Relaxed structures: F-43m BeS(110) on Pmc21 AlInN2(100) [wurtzite (11-20)]

6 cells of BeS(110) on 3 of AlInN2(100), with [1-1-2] along [010]; the film is strained by −3.3% and −4.4% in the plane and +2.3% along its normal. The learned potential PET-MAD placed the film on the substrate, for up to three pairs of terminations. DFT then relaxed up to 6 Å on each side of the interface, with the rest of the substrate held and the rest of the film rigid, and the same atoms of each slab alone.

The interface (36 Al, 66 Be, 36 In, 72 N and 66 S atoms), relaxed in r2SCAN+rVV10:
276
Lattice="0 5.7621 0 -16.1045 0 0 0 0 51.2" pbc="T T F"
In -13.349 0.914 6.844
In -7.981 0.914 6.844
In -2.613 0.914 6.844
N -11.294 1.071 6.802
N -5.925 1.071 6.802
N -0.557 1.071 6.802
N -13.979 4.695 6.805
N -8.611 4.695 6.805
N -3.243 4.695 6.805
In -16.035 4.851 6.842
In -10.666 4.851 6.842
In -5.298 4.851 6.842
N -14.235 2.113 8.348
N -8.867 2.113 8.348
N -3.499 2.113 8.348
N -11.55 3.653 8.347
N -6.182 3.653 8.347
N -0.814 3.653 8.347
Al -10.748 1.951 8.364
Al -5.379 1.951 8.364
Al -0.011 1.951 8.364
Al -13.431 3.813 8.364
Al -8.063 3.813 8.364
Al -2.695 3.813 8.364
In -13.43 1.01 10.027
In -8.062 1.01 10.027
In -2.693 1.01 10.027
N -11.246 1.095 10.03
N -5.878 1.095 10.03
N -0.51 1.095 10.03
N -13.929 4.669 10.032
N -8.561 4.669 10.032
N -3.193 4.669 10.032
In -10.745 4.753 10.027
In -5.377 4.753 10.027
In -0.009 4.753 10.027
Al -16.093 1.957 11.663
Al -10.725 1.957 11.663
Al -5.357 1.957 11.663
N -14.217 2.109 11.663
N -8.849 2.109 11.663
N -3.481 2.109 11.663
N -11.533 3.653 11.663
N -6.164 3.653 11.663
N -0.796 3.653 11.663
Al -13.409 3.805 11.663
Al -8.041 3.805 11.663
Al -2.673 3.805 11.663
In -13.416 1.014 13.307
In -8.048 1.014 13.307
In -2.68 1.014 13.307
N -11.235 1.093 13.307
N -5.867 1.093 13.307
N -0.499 1.093 13.307
In -16.101 4.748 13.307
N -13.919 4.669 13.307
In -10.732 4.748 13.307
N -8.551 4.669 13.307
In -5.364 4.748 13.307
N -3.183 4.669 13.307
Al -16.093 1.957 14.951
Al -10.725 1.957 14.951
Al -5.357 1.957 14.951
N -14.217 2.109 14.951
N -8.849 2.109 14.951
N -3.481 2.109 14.951
N -11.533 3.653 14.951
N -6.164 3.653 14.951
N -0.796 3.653 14.951
Al -13.409 3.805 14.951
Al -8.041 3.805 14.951
Al -2.673 3.805 14.951
In -13.416 1.014 16.595
In -8.048 1.014 16.595
In -2.68 1.014 16.595
N -11.235 1.093 16.595
N -5.867 1.093 16.595
N -0.499 1.093 16.595
In -16.101 4.748 16.595
N -13.919 4.669 16.595
In -10.732 4.748 16.595
N -8.551 4.669 16.595
In -5.364 4.748 16.595
N -3.183 4.669 16.595
Al -16.093 1.957 18.239
Al -10.725 1.957 18.239
Al -5.357 1.957 18.239
N -14.217 2.109 18.239
N -8.849 2.109 18.239
N -3.481 2.109 18.239
N -11.533 3.653 18.239
N -6.164 3.653 18.239
N -0.796 3.653 18.239
Al -13.409 3.805 18.239
Al -8.041 3.805 18.239
Al -2.673 3.805 18.239
In -13.416 1.014 19.883
In -8.048 1.014 19.883
In -2.68 1.014 19.883
N -11.235 1.093 19.883
N -5.867 1.093 19.883
N -0.499 1.093 19.883
In -16.101 4.748 19.883
N -13.919 4.669 19.883
In -10.732 4.748 19.883
N -8.551 4.669 19.883
In -5.364 4.748 19.883
N -3.183 4.669 19.883
Al -10.728 1.911 21.517
Al -16.096 2.038 21.516
N -8.843 2.018 21.523
Al -5.341 1.96 21.476
N -3.455 2.179 21.539
N -6.166 3.641 21.501
Al -8.065 3.721 21.505
Al -13.39 3.781 21.533
Al -2.658 3.881 21.497
N -14.222 2.081 21.57
N -11.518 3.626 21.564
N -0.778 3.75 21.579
In -8.011 0.778 23.123
N -11.359 0.962 23.059
N -5.783 0.996 23.087
N -3.205 4.865 23.055
In -2.685 1.175 23.242
N -0.529 1.293 23.213
N -8.635 4.495 23.151
N -13.921 4.61 23.203
In -5.406 4.689 23.228
In -16.056 4.96 23.169
In -13.476 0.988 23.282
In -10.784 4.652 23.325
Al -5.252 2.091 24.485
N -8.956 1.745 24.62
Al -10.733 1.789 24.597
Al -8.118 3.338 24.592
N -6.335 3.438 24.612
Al -2.615 4.068 24.577
Al -0.016 2.263 24.759
Al -13.419 3.679 24.813
N -3.474 2.488 24.867
N -0.807 4.061 24.854
N -14.294 2.017 25.029
N -11.579 3.467 24.974
Be -13.801 1.179 26.418
Be -2.974 2.145 26.41
Be -0.323 4.289 26.453
S -3.569 0.249 26.62
S -11.694 1.028 26.624
Be -11.151 3.19 26.59
S -14.396 4.823 26.594
S -0.973 2.322 26.863
S -9.071 3.245 26.872
S -6.362 4.804 26.978
Be -5.404 0.625 27.385
Be -8.242 4.904 27.387
S -14.381 1.857 28.431
S -3.623 3.459 28.434
S -0.916 5.383 28.436
Be -11.175 0.095 28.459
Be -8.399 2.099 28.517
Be -13.824 3.857 28.458
S -11.783 3.897 28.466
Be -2.938 5.372 28.525
Be -0.292 1.572 28.61
S -6.349 1.907 28.586
Be -5.619 3.798 28.606
S -9.146 0.222 28.69
S -3.651 0.741 30.221
Be -13.785 0.933 30.238
Be -11.112 2.897 30.227
S -11.757 0.943 30.277
Be -5.691 0.891 30.322
Be -3.026 2.703 30.263
S -0.98 2.671 30.277
S -9.057 2.911 30.301
Be -0.346 4.629 30.277
S -14.414 4.725 30.269
S -6.354 4.728 30.322
Be -8.397 4.834 30.309
S -14.414 1.827 32.033
S -6.362 1.827 32.033
Be -8.404 1.853 32.033
Be -0.352 1.853 32.033
S -11.73 3.748 32.033
S -3.678 3.748 32.033
Be -13.772 3.774 32.033
Be -5.72 3.774 32.033
Be -11.088 5.695 32.033
S -9.046 5.669 32.033
Be -3.036 5.695 32.033
S -0.993 5.669 32.033
Be -13.772 0.893 33.792
S -11.73 0.867 33.792
Be -5.72 0.893 33.792
S -3.678 0.867 33.792
Be -11.088 2.814 33.792
S -9.046 2.788 33.792
Be -3.036 2.814 33.792
S -0.993 2.788 33.792
S -14.414 4.708 33.792
Be -8.404 4.734 33.792
S -6.362 4.708 33.792
Be -0.352 4.734 33.792
S -14.414 1.827 35.551
S -6.362 1.827 35.551
Be -8.404 1.853 35.551
Be -0.352 1.853 35.551
S -11.73 3.748 35.551
S -3.678 3.748 35.551
Be -13.772 3.774 35.551
Be -5.72 3.774 35.551
Be -11.088 5.695 35.551
S -9.046 5.669 35.551
Be -3.036 5.695 35.551
S -0.993 5.669 35.551
Be -13.772 0.893 37.31
S -11.73 0.867 37.31
Be -5.72 0.893 37.31
S -3.678 0.867 37.31
Be -11.088 2.814 37.31
S -9.046 2.788 37.31
Be -3.036 2.814 37.31
S -0.993 2.788 37.31
S -14.414 4.708 37.31
Be -8.404 4.734 37.31
S -6.362 4.708 37.31
Be -0.352 4.734 37.31
S -14.414 1.827 39.069
S -6.362 1.827 39.069
Be -8.404 1.853 39.069
Be -0.352 1.853 39.069
S -11.73 3.748 39.069
S -3.678 3.748 39.069
Be -13.772 3.774 39.069
Be -5.72 3.774 39.069
Be -11.088 5.695 39.069
S -9.046 5.669 39.069
Be -3.036 5.695 39.069
S -0.993 5.669 39.069
Be -13.768 0.886 40.793
S -11.726 0.859 40.833
Be -5.716 0.886 40.793
S -3.674 0.859 40.833
Be -11.084 2.807 40.793
S -9.042 2.78 40.833
Be -3.032 2.807 40.793
S -0.99 2.78 40.833
S -14.41 4.701 40.833
Be -8.4 4.727 40.793
S -6.358 4.701 40.833
Be -0.348 4.727 40.793
S -14.414 1.826 42.547
S -6.362 1.826 42.547
S -11.73 3.746 42.547
S -3.678 3.746 42.547
S -9.046 5.667 42.547
S -0.994 5.667 42.547
Be -8.406 1.857 42.629
Be -0.354 1.857 42.629
Be -13.774 3.778 42.629
Be -5.722 3.778 42.629
Be -11.09 5.698 42.629
Be -3.038 5.698 42.629
Be -13.575 0.611 43.929
Be -5.522 0.611 43.929
Be -10.891 2.532 43.929
Be -2.838 2.532 43.929
Be -8.207 4.452 43.929
Be -0.154 4.452 43.929
S -11.677 0.791 44.452
S -3.625 0.791 44.452
S -8.993 2.712 44.452
S -0.941 2.712 44.452
S -14.361 4.633 44.452
S -6.309 4.633 44.452

The strained slab of F-43m BeS(110) alone (66 Be and 66 S atoms), relaxed in r2SCAN+rVV10:
132
Lattice="0 5.7621 0 -16.1045 0 0 0 0 32" pbc="T T F"
S -11.675 0.79 7.087
S -3.623 0.789 7.087
S -8.991 2.71 7.087
S -0.939 2.71 7.087
S -14.359 4.631 7.087
S -6.307 4.631 7.087
Be -13.582 0.623 7.587
Be -5.53 0.622 7.587
Be -10.898 2.543 7.587
Be -2.846 2.543 7.587
Be -8.214 4.464 7.587
Be -0.161 4.464 7.587
Be -8.401 1.851 8.905
Be -0.349 1.851 8.906
Be -13.769 3.771 8.905
Be -5.717 3.771 8.905
Be -11.085 5.692 8.905
Be -3.033 5.692 8.905
S -14.408 1.817 8.995
S -6.356 1.817 8.995
S -11.723 3.738 8.995
S -3.672 3.737 8.995
S -9.039 5.658 8.995
S -0.987 5.658 8.995
S -11.719 0.847 10.716
S -3.667 0.847 10.716
Be -13.763 0.877 10.75
Be -5.711 0.877 10.75
Be -11.079 2.798 10.75
S -9.035 2.768 10.716
Be -3.027 2.798 10.75
S -0.983 2.768 10.716
S -14.403 4.688 10.716
Be -8.395 4.719 10.75
S -6.351 4.688 10.716
Be -0.343 4.719 10.75
S -14.41 1.817 12.482
Be -8.4 1.843 12.482
S -6.358 1.817 12.482
Be -0.348 1.843 12.482
S -11.726 3.737 12.482
S -3.674 3.737 12.482
Be -13.768 3.763 12.482
Be -5.716 3.763 12.482
Be -11.084 5.684 12.482
S -9.042 5.658 12.482
Be -3.032 5.684 12.482
S -0.99 5.658 12.482
Be -13.768 0.882 14.241
S -11.726 0.856 14.241
Be -5.716 0.882 14.241
S -3.674 0.856 14.241
Be -11.084 2.803 14.241
S -9.042 2.777 14.241
Be -3.032 2.803 14.241
S -0.99 2.777 14.241
S -14.41 4.698 14.241
Be -8.4 4.724 14.241
S -6.358 4.698 14.241
Be -0.348 4.724 14.241
S -14.41 1.817 16
Be -8.4 1.843 16
S -6.358 1.817 16
Be -0.348 1.843 16
S -11.726 3.737 16
S -3.674 3.737 16
Be -13.768 3.763 16
Be -5.716 3.763 16
Be -11.084 5.684 16
S -9.042 5.658 16
Be -3.032 5.684 16
S -0.99 5.658 16
Be -13.768 0.882 17.759
S -11.726 0.856 17.759
Be -5.716 0.882 17.759
S -3.674 0.856 17.759
Be -11.084 2.803 17.759
S -9.042 2.777 17.759
Be -3.032 2.803 17.759
S -0.99 2.777 17.759
S -14.41 4.698 17.759
Be -8.4 4.724 17.759
S -6.358 4.698 17.759
Be -0.348 4.724 17.759
S -14.41 1.817 19.518
Be -8.4 1.843 19.518
S -6.358 1.817 19.518
Be -0.348 1.843 19.518
S -11.726 3.737 19.518
S -3.674 3.737 19.518
Be -13.768 3.763 19.518
Be -5.716 3.763 19.518
Be -11.084 5.684 19.518
S -9.042 5.658 19.518
Be -3.032 5.684 19.518
S -0.99 5.658 19.518
Be -13.764 0.875 21.242
Be -5.712 0.875 21.242
Be -11.08 2.796 21.242
Be -3.028 2.796 21.242
Be -8.396 4.717 21.242
Be -0.344 4.717 21.242
S -11.723 0.849 21.282
S -3.67 0.849 21.282
S -9.038 2.769 21.282
S -0.986 2.769 21.282
S -14.407 4.69 21.282
S -6.354 4.69 21.282
S -14.41 1.815 22.995
S -6.358 1.815 22.995
S -11.726 3.736 22.995
S -3.674 3.736 22.995
S -9.042 5.657 22.995
S -0.99 5.657 22.995
Be -8.402 1.846 23.078
Be -0.35 1.846 23.078
Be -13.771 3.767 23.078
Be -5.718 3.767 23.078
Be -11.086 5.688 23.078
Be -3.034 5.688 23.078
Be -13.571 0.6 24.378
Be -5.519 0.6 24.378
Be -10.887 2.521 24.378
Be -2.834 2.521 24.378
Be -8.203 4.442 24.378
Be -0.15 4.442 24.378
S -11.673 0.78 24.901
S -3.621 0.78 24.901
S -8.989 2.701 24.901
S -0.937 2.701 24.901
S -14.357 4.622 24.901
S -6.305 4.622 24.901

The interface (36 Al, 66 Be, 36 In, 72 N and 66 S atoms), relaxed in r2SCAN+rVV10:
276
Lattice="0 5.7621 0 -16.1045 0 0 0 0 51.2" pbc="T T F"
N -14.281 2.096 6.542
N -8.913 2.096 6.542
N -3.545 2.096 6.542
N -11.597 3.668 6.541
N -6.228 3.668 6.541
N -0.86 3.668 6.541
Al -16.03 2.176 6.856
Al -10.662 2.176 6.856
Al -5.294 2.176 6.856
Al -13.345 3.588 6.856
Al -7.977 3.588 6.856
Al -2.609 3.588 6.856
In -13.446 0.976 8.126
In -8.078 0.976 8.126
In -2.71 0.976 8.126
In -10.763 4.79 8.127
In -5.394 4.79 8.127
In -0.026 4.79 8.127
N -11.272 1.093 8.248
N -5.904 1.093 8.248
N -0.536 1.093 8.248
N -13.955 4.671 8.249
N -8.587 4.671 8.249
N -3.219 4.671 8.249
N -14.203 2.084 9.837
N -8.835 2.084 9.837
N -3.467 2.084 9.837
N -11.517 3.679 9.836
N -6.149 3.679 9.836
N -0.781 3.679 9.836
Al -16.089 1.969 9.885
Al -10.721 1.969 9.885
Al -5.353 1.969 9.885
Al -13.404 3.794 9.885
Al -8.036 3.794 9.885
Al -2.668 3.794 9.885
In -13.416 1.014 11.498
In -8.048 1.014 11.498
In -2.68 1.014 11.498
N -11.235 1.093 11.498
N -5.867 1.093 11.498
N -0.499 1.093 11.498
In -16.101 4.748 11.498
N -13.919 4.669 11.498
In -10.732 4.748 11.498
N -8.551 4.669 11.498
In -5.364 4.748 11.498
N -3.183 4.669 11.498
Al -16.093 1.957 13.142
Al -10.725 1.957 13.142
Al -5.357 1.957 13.142
N -14.217 2.109 13.142
N -8.849 2.109 13.142
N -3.481 2.109 13.142
N -11.533 3.653 13.142
N -6.164 3.653 13.142
N -0.796 3.653 13.142
Al -13.409 3.805 13.142
Al -8.041 3.805 13.142
Al -2.673 3.805 13.142
In -13.416 1.014 14.786
In -8.048 1.014 14.786
In -2.68 1.014 14.786
N -11.235 1.093 14.786
N -5.867 1.093 14.786
N -0.499 1.093 14.786
In -16.101 4.748 14.786
N -13.919 4.669 14.786
In -10.732 4.748 14.786
N -8.551 4.669 14.786
In -5.364 4.748 14.786
N -3.183 4.669 14.786
Al -16.093 1.957 16.43
Al -10.725 1.957 16.43
Al -5.357 1.957 16.43
N -14.217 2.109 16.43
N -8.849 2.109 16.43
N -3.481 2.109 16.43
N -11.533 3.653 16.43
N -6.164 3.653 16.43
N -0.796 3.653 16.43
Al -13.409 3.805 16.43
Al -8.041 3.805 16.43
Al -2.673 3.805 16.43
In -13.416 1.014 18.074
In -8.048 1.014 18.074
In -2.68 1.014 18.074
N -11.235 1.093 18.074
N -5.867 1.093 18.074
N -0.499 1.093 18.074
In -16.101 4.748 18.074
N -13.919 4.669 18.074
In -10.732 4.748 18.074
N -8.551 4.669 18.074
In -5.364 4.748 18.074
N -3.183 4.669 18.074
Al -16.093 1.957 19.718
Al -10.725 1.957 19.718
Al -5.357 1.957 19.718
N -14.217 2.109 19.718
N -8.849 2.109 19.718
N -3.481 2.109 19.718
N -11.533 3.653 19.718
N -6.164 3.653 19.718
N -0.796 3.653 19.718
Al -13.409 3.805 19.718
Al -8.041 3.805 19.718
Al -2.673 3.805 19.718
In -13.377 1.041 21.348
N -0.56 1.049 21.253
N -3.233 4.63 21.323
N -13.931 4.736 21.291
In -10.691 4.781 21.339
In -0.004 4.757 21.332
In -8.049 1.03 21.425
In -2.759 0.971 21.374
N -11.221 1.126 21.369
N -5.864 1.073 21.359
N -8.529 4.639 21.432
In -5.436 4.695 21.442
Al -16.082 1.891 22.827
N -14.233 2.247 22.891
N -0.803 3.549 22.927
Al -2.679 3.759 22.944
Al -13.404 3.911 22.897
Al -10.79 2.02 23.032
N -11.543 3.746 23.002
Al -5.393 1.848 23.099
N -8.904 2.026 23.147
N -3.481 2.053 23.107
N -6.204 3.567 23.142
Al -8.096 3.739 23.142
N -0.276 0.896 24.35
In -16.1 4.613 24.524
N -3.058 4.697 24.463
N -13.929 4.835 24.455
N -5.966 0.851 24.567
In -2.412 0.92 24.593
N -11.566 1.259 24.569
In -10.915 4.892 24.647
In -13.812 1.219 24.655
In -5.149 4.673 24.674
In -8.024 0.866 24.772
N -8.802 4.567 24.788
Be -13.603 4.562 25.969
Be -11.171 1.329 26.112
Be -8.561 3.847 26.257
S -9.31 1.871 26.768
S -14.784 3.176 26.771
S -6.573 3.773 26.844
S -12.04 5.36 26.949
S -1.494 1.745 27.057
S -4.037 5.685 27.202
Be -0.555 3.42 27.443
Be -5.99 5.617 27.375
Be -3.342 1.678 27.651
S -9.388 4.68 28.601
S -14.759 0.675 28.726
Be -8.889 0.895 28.702
S -12.065 2.619 28.674
Be -0.637 0.797 28.831
S -6.829 0.939 28.808
Be -14.066 2.562 28.848
Be -6.176 2.878 28.751
Be -11.425 4.545 28.794
S -1.341 4.637 28.825
Be -3.386 4.731 28.885
S -4.149 2.857 28.958
Be -8.844 3.789 30.444
Be -11.503 1.792 30.487
S -9.454 1.813 30.502
S -1.384 1.767 30.536
S -14.777 3.655 30.511
S -6.794 3.758 30.526
Be -14.153 5.623 30.509
S -12.102 5.581 30.513
Be -6.138 5.692 30.544
Be -3.416 1.818 30.611
Be -0.693 3.695 30.593
S -4.083 5.66 30.584
S -14.81 0.826 32.288
S -6.758 0.826 32.288
Be -8.8 0.852 32.288
Be -0.748 0.852 32.288
S -12.126 2.747 32.288
S -4.074 2.747 32.288
Be -14.168 2.773 32.288
Be -6.116 2.773 32.288
Be -11.484 4.694 32.288
S -9.442 4.668 32.288
Be -3.432 4.694 32.288
S -1.39 4.668 32.288
Be -11.484 1.813 34.048
S -9.442 1.787 34.047
Be -3.432 1.813 34.048
S -1.39 1.787 34.047
S -14.81 3.707 34.047
Be -8.8 3.733 34.048
S -6.758 3.707 34.047
Be -0.748 3.733 34.048
S -12.126 5.628 34.047
S -4.074 5.628 34.047
Be -14.168 5.654 34.048
Be -6.116 5.654 34.048
S -14.81 0.826 35.806
S -6.758 0.826 35.806
Be -8.8 0.852 35.806
Be -0.748 0.852 35.806
S -12.126 2.747 35.806
S -4.074 2.747 35.806
Be -14.168 2.773 35.806
Be -6.116 2.773 35.806
Be -11.484 4.694 35.806
S -9.442 4.668 35.806
Be -3.432 4.694 35.806
S -1.39 4.668 35.806
Be -11.484 1.813 37.565
S -9.442 1.787 37.565
Be -3.432 1.813 37.565
S -1.39 1.787 37.565
S -14.81 3.707 37.565
Be -8.8 3.733 37.565
S -6.758 3.707 37.565
Be -0.748 3.733 37.565
S -12.126 5.628 37.565
S -4.074 5.628 37.565
Be -14.168 5.654 37.565
Be -6.116 5.654 37.565
S -14.81 0.826 39.324
S -6.758 0.826 39.324
Be -8.8 0.852 39.324
Be -0.748 0.852 39.324
S -12.126 2.747 39.324
S -4.074 2.747 39.324
Be -14.168 2.773 39.324
Be -6.116 2.773 39.324
Be -11.484 4.694 39.324
S -9.442 4.668 39.324
Be -3.432 4.694 39.324
S -1.39 4.668 39.324
Be -11.48 1.806 41.048
Be -3.428 1.806 41.048
Be -8.796 3.726 41.048
Be -0.744 3.726 41.048
Be -14.165 5.647 41.048
Be -6.112 5.647 41.048
S -9.439 1.779 41.089
S -1.386 1.779 41.089
S -14.807 3.7 41.089
S -6.754 3.7 41.089
S -12.123 5.62 41.089
S -4.07 5.62 41.089
S -14.81 0.825 42.802
S -6.758 0.825 42.802
S -12.126 2.745 42.802
S -4.074 2.745 42.802
S -9.442 4.666 42.802
S -1.39 4.666 42.802
Be -8.803 0.856 42.885
Be -0.75 0.856 42.885
Be -14.171 2.776 42.885
Be -6.118 2.776 42.885
Be -11.487 4.697 42.885
Be -3.434 4.697 42.885
Be -11.287 1.53 44.185
Be -3.235 1.53 44.185
Be -8.603 3.451 44.185
Be -0.551 3.451 44.185
Be -13.971 5.372 44.185
Be -5.919 5.372 44.185
S -9.389 1.711 44.707
S -1.337 1.711 44.707
S -14.757 3.631 44.707
S -6.705 3.631 44.707
S -12.073 5.552 44.707
S -4.021 5.552 44.707
